Relaxed crystal structures

Rb2SnAs2 (Ibam), relaxed in HSEsol:
{"group": "Ibam", "cell": {"a": 7.422, "b": 13.927, "c": 6.897}, "sites": [["Rb", "8j", 0.1603, 0.3552, 0], ["Sn", "4a", 0, 0, 0.25], ["As", "8j", 0.1809, 0.1031, 0]]}

Ba2ZnAs2 (Ibam), relaxed in HSEsol:
{"group": "Ibam", "cell": {"a": 6.843, "b": 13.352, "c": 6.51}, "sites": [["Ba", "8j", 0.1965, 0.3612, 0], ["Zn", "4a", 0, 0, 0.25], ["As", "8j", 0.2016, 0.1075, 0]]}

Li2CaAs2 (I4/mmm), relaxed in HSEsol:
{"group": "I4/mmm", "cell": {"a": 4.153, "c": 10.787}, "sites": [["Ca", "2a", 0, 0, 0], ["Li", "4d", 0, 0.5, 0.25], ["As", "4e", 0, 0, 0.3861]]}

Li2SrAs2 (P21/m), relaxed in HSEsol:
{"group": "P2_1/m", "cell": {"a": 4.281, "b": 4.191, "c": 11.126, "beta": 92.95}, "sites": [["Sr", "2e", 0.2158, 0.25, 0.2676], ["Li", "2e", 0.7494, 0.25, 0.5], ["Li", "2e", 0.3041, 0.25, 0.8608], ["As", "2e", 0.2684, 0.25, 0.6395], ["As", "2e", 0.8175, 0.25, -0.005]]}

Li2SrAs2 (C2/m), relaxed in HSEsol:
{"group": "C2/m", "cell": {"a": 7.719, "b": 4.554, "c": 6.301, "beta": 108}, "sites": [["Sr", "2a", 0, 0, 0], ["Li", "4i", 0.7663, 0, 0.3894], ["As", "4i", 0.401, 0, 0.3023]]}
